Relaxed point defects in CaPtSiO5 (P212121)

Each is one defect in a periodic cell, named by the atoms that it adds and removes. Nearby atoms may have rearranged, and its site needn't be the most stable one. Unless it was free, the lattice is the bulk crystal's, which may come from another functional.

One O vacancy (Ca8O39Pt8Si8), relaxed in r2SCAN:
63
Lattice="-7.8573 -6.291 0 7.8573 -6.291 0 0 6.291 7.8618" pbc="T T T"
Si -2.49 -7.9 0.319
Si 5.426 -7.903 0.319
O 1.293 -9.276 0.386
O 1.354 -2.982 0.426
O 1.612 -6.667 0.821
O -6.252 -6.615 0.792
O -0.701 -11.132 0.935
O -0.704 -4.74 0.896
Ca -3.06 -4.47 0.942
Ca 4.788 -4.463 0.936
O -0.958 -7.863 1.09
O -0.923 -1.583 1.116
O -3.526 -8.401 1.399
O -3.488 -2.125 1.38
Pt -0.051 -9.397 1.911
Pt -0.008 -3.203 1.93
Pt 0.039 -0.038 2.045
Pt 0.025 -6.438 2.057
O -4.351 -5.25 2.536
O 3.52 -5.249 2.537
O 0.936 -4.759 2.846
O -6.928 -4.693 2.846
Ca 3.139 -7.578 2.95
Ca 3.05 -1.314 2.996
O 0.707 -1.651 3.064
O -1.584 -3.51 3.156
O 6.263 -3.412 3.189
O -1.33 0.183 3.53
O -1.304 -6.191 3.601
Si 2.447 -4.772 3.604
Si -5.41 -4.738 3.595
Si -1.449 -4.711 4.273
O -5.269 -3.262 4.293
Si -1.453 1.636 4.259
O 2.576 -3.33 4.357
O 2.34 -6.009 4.689
O 2.328 0.357 4.723
O -3.226 -1.496 4.816
O 4.587 -1.495 4.824
Ca -0.845 -1.833 4.872
O -2.993 -4.716 5.023
Ca 6.894 -1.842 4.981
O -2.985 1.582 5.026
O -0.414 2.122 5.348
O -0.42 -4.186 5.354
Pt -3.913 -3.099 5.826
Pt 3.941 -3.108 5.84
Pt -3.948 0.04 5.94
Pt 3.896 0.049 5.951
O -7.432 -1.047 6.471
O 0.409 -1.006 6.477
O -4.863 -1.565 6.761
O 2.978 -1.57 6.757
Ca 0.851 -4.972 6.955
Ca 0.843 1.323 6.965
O -4.625 1.64 6.959
O 3.232 1.657 6.962
O -2.348 -2.823 7.079
O -2.314 3.489 7.052
Si 1.462 -1.535 7.531
O -2.6 -0.157 7.455
O 5.272 -0.162 7.452
Si 1.476 4.755 7.551
